Relaxed structures from a DFT study of cyclo[C(C(C)(CH3))CCHC(CH3)(O)CHCH] adsorbed on Ru(10-11)

They can include metastable forms and reference structures, such as a clean host or a free molecule. Learned potentials proposed many of the starting structures, and made any amorphous part.

A slab (C10H9ORu96), relaxed in rev-vdW-DF2 with the first 48 atoms held:
116
Lattice="12.7002 0 0 -2.2867 12.4927 0 0 0 25" pbc="T T F"
Ru -0.196 1.928 6
Ru 6.154 1.928 6
Ru 1.54 4.01 6
Ru 7.89 4.01 6
Ru 3.275 6.092 6
Ru 9.625 6.092 6
Ru -1.339 8.174 6
Ru 5.011 8.174 6
Ru 0.396 10.256 6
Ru 6.746 10.256 6
Ru 2.132 12.338 6
Ru 8.482 12.338 6
Ru 2.401 1.528 6.343
Ru 8.751 1.528 6.343
Ru 4.136 3.61 6.343
Ru 10.486 3.61 6.343
Ru -0.478 5.692 6.343
Ru 5.872 5.692 6.343
Ru 1.257 7.774 6.343
Ru 7.607 7.774 6.343
Ru 2.993 9.856 6.343
Ru 9.343 9.856 6.343
Ru -1.622 11.938 6.343
Ru 4.728 11.938 6.343
Ru 4.419 1.61 8.058
Ru 10.769 1.61 8.058
Ru -0.196 3.692 8.058
Ru 6.154 3.692 8.058
Ru 1.54 5.774 8.058
Ru 7.89 5.774 8.058
Ru 3.275 7.856 8.058
Ru 9.625 7.856 8.058
Ru -1.339 9.939 8.058
Ru 5.011 9.939 8.058
Ru 0.396 12.021 8.058
Ru 6.746 12.021 8.058
Ru 0.665 1.21 8.401
Ru 7.015 1.21 8.401
Ru 2.401 3.292 8.401
Ru 8.751 3.292 8.401
Ru 4.136 5.374 8.401
Ru 10.486 5.374 8.401
Ru -0.478 7.456 8.401
Ru 5.872 7.456 8.401
Ru 1.257 9.539 8.401
Ru 7.607 9.539 8.401
Ru 2.993 11.621 8.401
Ru 9.343 11.621 8.401
Ru 9.023 1.304 10.139
Ru 10.743 3.411 10.078
Ru -0.219 5.47 10.114
Ru 9.622 9.625 10.139
Ru -1.344 11.705 10.146
Ru 2.677 1.298 10.15
Ru 4.435 3.383 10.158
Ru 6.148 5.467 10.154
Ru 1.527 7.534 10.156
Ru 7.89 7.553 10.155
Ru 3.271 9.622 10.151
Ru 5.001 11.71 10.152
Ru 5.25 0.926 10.502
Ru 11.632 0.908 10.466
Ru 0.652 2.977 10.509
Ru 7.003 2.981 10.481
Ru 2.394 5.049 10.496
Ru 8.74 5.072 10.473
Ru 4.134 7.146 10.484
Ru 10.492 7.151 10.482
Ru -0.491 9.239 10.482
Ru 5.869 9.231 10.483
Ru 1.241 11.306 10.456
Ru 7.609 11.319 10.493
Ru 7.333 0.946 12.137
Ru 9.053 3.043 12.118
Ru 2.732 3.085 12.15
Ru 4.469 5.143 12.14
Ru 10.812 5.121 12.127
Ru 6.184 7.221 12.144
Ru 1.557 9.283 12.138
Ru 7.918 9.292 12.144
Ru 3.288 11.369 12.137
Ru 0.965 0.976 12.229
Ru -0.157 7.156 12.152
Ru 9.643 11.389 12.223
Ru 7.049 4.772 12.42
Ru 2.404 6.845 12.425
Ru 8.759 6.83 12.422
Ru 4.119 8.903 12.428
Ru 10.485 8.92 12.417
Ru -0.459 10.931 12.417
Ru 5.848 10.98 12.426
Ru 3.585 0.546 12.501
Ru 9.859 0.522 12.475
Ru 5.351 2.632 12.524
Ru 11.583 2.67 12.473
Ru 0.668 4.689 12.586
C 11.751 0.705 13.354
C 1.5 3.288 13.93
C 0.95 1.936 14.212
C 12.173 1.698 14.321
C 2.869 3.526 14.286
O 5.09 2.707 14.437
C 1.865 0.86 14.477
H 3.194 4.557 14.488
C 3.297 1.074 14.563
C 3.768 2.482 14.94
H -0.842 12.412 14.85
H 3.851 0.286 15.094
H 10.331 2.004 15.41
C 11.414 2.12 15.551
H 11.627 3.17 15.802
H 11.722 1.494 16.41
C 3.822 2.66 16.459
H 4.154 3.68 16.705
H 4.533 1.945 16.897
H 2.828 2.492 16.9

A slab (C10H9ORu96), relaxed in rev-vdW-DF2 with the first 48 atoms held:
116
Lattice="12.7002 0 0 -2.2867 12.4927 0 0 0 25" pbc="T T F"
Ru -0.196 1.928 6
Ru 6.154 1.928 6
Ru 1.54 4.01 6
Ru 7.89 4.01 6
Ru 3.275 6.092 6
Ru 9.625 6.092 6
Ru -1.339 8.174 6
Ru 5.011 8.174 6
Ru 0.396 10.256 6
Ru 6.746 10.256 6
Ru 2.132 12.338 6
Ru 8.482 12.338 6
Ru 2.401 1.528 6.343
Ru 8.751 1.528 6.343
Ru 4.136 3.61 6.343
Ru 10.486 3.61 6.343
Ru -0.478 5.692 6.343
Ru 5.872 5.692 6.343
Ru 1.257 7.774 6.343
Ru 7.607 7.774 6.343
Ru 2.993 9.856 6.343
Ru 9.343 9.856 6.343
Ru -1.622 11.938 6.343
Ru 4.728 11.938 6.343
Ru 4.419 1.61 8.058
Ru 10.769 1.61 8.058
Ru -0.196 3.692 8.058
Ru 6.154 3.692 8.058
Ru 1.54 5.774 8.058
Ru 7.89 5.774 8.058
Ru 3.275 7.856 8.058
Ru 9.625 7.856 8.058
Ru -1.339 9.939 8.058
Ru 5.011 9.939 8.058
Ru 0.396 12.021 8.058
Ru 6.746 12.021 8.058
Ru 0.665 1.21 8.401
Ru 7.015 1.21 8.401
Ru 2.401 3.292 8.401
Ru 8.751 3.292 8.401
Ru 4.136 5.374 8.401
Ru 10.486 5.374 8.401
Ru -0.478 7.456 8.401
Ru 5.872 7.456 8.401
Ru 1.257 9.539 8.401
Ru 7.607 9.539 8.401
Ru 2.993 11.621 8.401
Ru 9.343 11.621 8.401
Ru 2.675 1.299 10.149
Ru 9.015 1.313 10.139
Ru 10.768 3.377 10.14
Ru 6.145 5.459 10.135
Ru 1.544 7.547 10.127
Ru 7.872 7.522 10.148
Ru 5.003 11.708 10.145
Ru 4.403 3.375 10.153
Ru -0.191 5.474 10.165
Ru 3.268 9.628 10.168
Ru 9.642 9.625 10.168
Ru -1.351 11.7 10.16
Ru 5.272 0.898 10.471
Ru 11.623 0.906 10.465
Ru 0.665 2.989 10.472
Ru 6.998 2.994 10.483
Ru 2.396 5.073 10.475
Ru 8.731 5.051 10.461
Ru 4.162 7.159 10.523
Ru 10.463 7.155 10.467
Ru -0.47 9.219 10.478
Ru 5.877 9.198 10.497
Ru 1.241 11.306 10.481
Ru 7.595 11.315 10.47
Ru 0.972 0.964 12.136
Ru 7.321 0.963 12.133
Ru 2.703 3.032 12.14
Ru 9.057 3.041 12.133
Ru 4.409 5.111 12.145
Ru 10.826 5.093 12.139
Ru 1.553 9.29 12.141
Ru 7.893 9.332 12.103
Ru 3.266 11.399 12.131
Ru 9.633 11.427 12.136
Ru -0.201 7.21 12.232
Ru 6.146 7.201 12.251
Ru 3.531 0.578 12.428
Ru 9.883 0.609 12.405
Ru 5.264 2.645 12.425
Ru 11.628 2.646 12.419
Ru 0.699 4.726 12.437
Ru 6.981 4.681 12.41
Ru 2.371 6.835 12.419
Ru -0.497 10.989 12.433
Ru 8.783 6.711 12.5
Ru 4.098 8.89 12.513
Ru 5.892 11.059 12.47
Ru 10.47 8.962 12.595
C 10.817 7.068 13.394
C 8.873 8.776 14.022
O 5.31 9.814 13.998
C 7.739 9.645 14.229
C 9.942 6.558 14.408
C 6.243 7.622 14.421
C 8.737 7.385 14.49
H 7.922 10.687 14.515
C 7.418 6.813 14.589
C 6.385 9.104 14.715
H 5.323 7.188 14.832
H 7.308 5.784 14.948
H 11.04 4.793 14.99
C 10.2 5.409 15.34
H 9.319 4.761 15.455
C 6.161 9.412 16.195
H 10.454 5.816 16.335
H 6.229 10.495 16.369
H 5.166 9.067 16.512
H 6.927 8.905 16.803

A slab (C10H9ORu96), relaxed in rev-vdW-DF2 with the first 48 atoms held:
116
Lattice="12.7002 0 0 -2.2867 12.4927 0 0 0 25" pbc="T T F"
Ru -0.196 1.928 6
Ru 6.154 1.928 6
Ru 1.54 4.01 6
Ru 7.89 4.01 6
Ru 3.275 6.092 6
Ru 9.625 6.092 6
Ru -1.339 8.174 6
Ru 5.011 8.174 6
Ru 0.396 10.256 6
Ru 6.746 10.256 6
Ru 2.132 12.338 6
Ru 8.482 12.338 6
Ru 2.401 1.528 6.343
Ru 8.751 1.528 6.343
Ru 4.136 3.61 6.343
Ru 10.486 3.61 6.343
Ru -0.478 5.692 6.343
Ru 5.872 5.692 6.343
Ru 1.257 7.774 6.343
Ru 7.607 7.774 6.343
Ru 2.993 9.856 6.343
Ru 9.343 9.856 6.343
Ru -1.622 11.938 6.343
Ru 4.728 11.938 6.343
Ru 4.419 1.61 8.058
Ru 10.769 1.61 8.058
Ru -0.196 3.692 8.058
Ru 6.154 3.692 8.058
Ru 1.54 5.774 8.058
Ru 7.89 5.774 8.058
Ru 3.275 7.856 8.058
Ru 9.625 7.856 8.058
Ru -1.339 9.939 8.058
Ru 5.011 9.939 8.058
Ru 0.396 12.021 8.058
Ru 6.746 12.021 8.058
Ru 0.665 1.21 8.401
Ru 7.015 1.21 8.401
Ru 2.401 3.292 8.401
Ru 8.751 3.292 8.401
Ru 4.136 5.374 8.401
Ru 10.486 5.374 8.401
Ru -0.478 7.456 8.401
Ru 5.872 7.456 8.401
Ru 1.257 9.539 8.401
Ru 7.607 9.539 8.401
Ru 2.993 11.621 8.401
Ru 9.343 11.621 8.401
Ru 4.399 3.38 10.128
Ru 6.128 5.477 10.124
Ru 7.885 7.547 10.14
Ru 3.263 9.626 10.149
Ru 9.627 9.629 10.147
Ru 5.019 11.679 10.143
Ru 2.682 1.307 10.152
Ru 9.044 1.289 10.199
Ru 10.752 3.375 10.165
Ru -0.201 5.471 10.153
Ru 1.54 7.537 10.151
Ru -1.352 11.704 10.155
Ru 5.276 0.865 10.435
Ru 11.614 0.903 10.483
Ru 0.637 2.976 10.485
Ru 7.027 2.989 10.468
Ru 8.764 5.043 10.474
Ru 2.405 5.05 10.478
Ru 4.142 7.133 10.489
Ru 10.49 7.143 10.488
Ru -0.478 9.22 10.478
Ru 5.867 9.227 10.478
Ru 1.244 11.304 10.483
Ru 7.592 11.303 10.462
Ru 0.968 0.946 12.139
Ru 7.264 0.935 12.121
Ru 10.807 5.143 12.143
Ru 6.19 7.269 12.143
Ru 1.556 9.281 12.146
Ru 7.924 9.28 12.127
Ru 3.279 11.356 12.124
Ru 9.65 11.363 12.135
Ru 2.672 3.018 12.154
Ru 9.057 3.084 12.22
Ru 4.429 5.139 12.236
Ru -0.175 7.214 12.15
Ru 3.53 0.573 12.421
Ru 11.683 2.682 12.422
Ru 0.675 4.759 12.42
Ru 7.056 4.808 12.423
Ru 2.395 6.826 12.424
Ru 8.758 6.849 12.407
Ru 4.124 8.912 12.415
Ru 10.487 8.914 12.425
Ru -0.482 10.988 12.426
Ru 5.864 10.936 12.476
Ru 9.97 0.588 12.593
Ru 5.226 2.633 12.599
C 5.484 4.283 13.73
C 6.728 2.057 13.862
O 6.823 11.845 14.083
C 7.549 3.223 14.24
C 7.115 0.737 14.262
C 8.958 2.995 14.436
C 9.457 1.61 14.495
C 6.71 4.409 14.498
H 6.339 0.018 14.552
C 8.496 0.471 14.837
H 9.567 3.783 14.89
H 10.409 1.517 15.037
H 6.41 6.342 15.38
C 7.007 5.434 15.551
H 8.072 5.714 15.55
C 8.46 0.087 16.307
H 5.518 11.707 16.453
H 6.76 5.037 16.551
H 7.182 12.327 16.661
H 8.068 0.925 16.904

A slab (C10H9ORu96), relaxed in rev-vdW-DF2 with the first 48 atoms held:
116
Lattice="12.7002 0 0 -2.2867 12.4927 0 0 0 25" pbc="T T F"
Ru -0.196 1.928 6
Ru 6.154 1.928 6
Ru 1.54 4.01 6
Ru 7.89 4.01 6
Ru 3.275 6.092 6
Ru 9.625 6.092 6
Ru -1.339 8.174 6
Ru 5.011 8.174 6
Ru 0.396 10.256 6
Ru 6.746 10.256 6
Ru 2.132 12.338 6
Ru 8.482 12.338 6
Ru 2.401 1.528 6.343
Ru 8.751 1.528 6.343
Ru 4.136 3.61 6.343
Ru 10.486 3.61 6.343
Ru -0.478 5.692 6.343
Ru 5.872 5.692 6.343
Ru 1.257 7.774 6.343
Ru 7.607 7.774 6.343
Ru 2.993 9.856 6.343
Ru 9.343 9.856 6.343
Ru -1.622 11.938 6.343
Ru 4.728 11.938 6.343
Ru 4.419 1.61 8.058
Ru 10.769 1.61 8.058
Ru -0.196 3.692 8.058
Ru 6.154 3.692 8.058
Ru 1.54 5.774 8.058
Ru 7.89 5.774 8.058
Ru 3.275 7.856 8.058
Ru 9.625 7.856 8.058
Ru -1.339 9.939 8.058
Ru 5.011 9.939 8.058
Ru 0.396 12.021 8.058
Ru 6.746 12.021 8.058
Ru 0.665 1.21 8.401
Ru 7.015 1.21 8.401
Ru 2.401 3.292 8.401
Ru 8.751 3.292 8.401
Ru 4.136 5.374 8.401
Ru 10.486 5.374 8.401
Ru -0.478 7.456 8.401
Ru 5.872 7.456 8.401
Ru 1.257 9.539 8.401
Ru 7.607 9.539 8.401
Ru 2.993 11.621 8.401
Ru 9.343 11.621 8.401
Ru 2.674 1.306 10.143
Ru 9.017 1.314 10.118
Ru 10.755 3.376 10.142
Ru 6.151 5.459 10.135
Ru 7.893 7.528 10.137
Ru 3.255 9.633 10.145
Ru 9.631 9.598 10.141
Ru 4.981 11.716 10.132
Ru 4.412 3.388 10.151
Ru -0.202 5.46 10.159
Ru 1.527 7.55 10.16
Ru -1.332 11.732 10.153
Ru 5.26 0.903 10.48
Ru 11.608 0.903 10.482
Ru 0.646 2.98 10.496
Ru 7.014 2.982 10.47
Ru 2.399 5.071 10.484
Ru 8.747 5.065 10.477
Ru 10.468 7.138 10.466
Ru 4.127 7.153 10.494
Ru -0.495 9.239 10.498
Ru 5.855 9.238 10.459
Ru 1.243 11.313 10.493
Ru 7.592 11.306 10.465
Ru 7.304 0.983 12.13
Ru 9.074 3.018 12.13
Ru 2.718 3.059 12.135
Ru 4.448 5.123 12.142
Ru 10.819 5.078 12.148
Ru 3.287 11.371 12.145
Ru 9.696 11.382 12.078
Ru 0.962 1.004 12.172
Ru -0.207 7.22 12.151
Ru 6.154 7.206 12.163
Ru 1.58 9.281 12.154
Ru 7.868 9.254 12.185
Ru 3.562 0.597 12.417
Ru 5.276 2.674 12.429
Ru 7.016 4.745 12.411
Ru 0.677 4.777 12.431
Ru 2.378 6.821 12.428
Ru 8.777 6.756 12.422
Ru 9.874 0.535 12.522
Ru 4.145 8.878 12.517
Ru 10.478 8.901 12.536
Ru -0.415 11.021 12.455
Ru 5.84 11.003 12.47
Ru 11.642 2.65 12.556
C 6.094 9.093 13.377
O -0.036 1.409 13.956
C 9.567 10.239 13.957
C 8.113 10.292 14.145
C 10.328 11.457 14.123
C 7.271 9.07 14.238
C 7.473 11.617 14.323
H -1.281 11.324 14.383
C 10.55 0.327 14.523
C 12.062 0.279 14.692
H 6.494 11.598 14.826
H 7.059 7.066 15.026
H 10.075 1.109 15.128
H 8.7 7.777 15.214
C 7.617 7.991 15.227
C 12.478 0.479 16.148
H 0.875 0.474 16.23
H 7.366 8.336 16.246
H 12.104 1.444 16.519
H 9.781 12.163 16.773
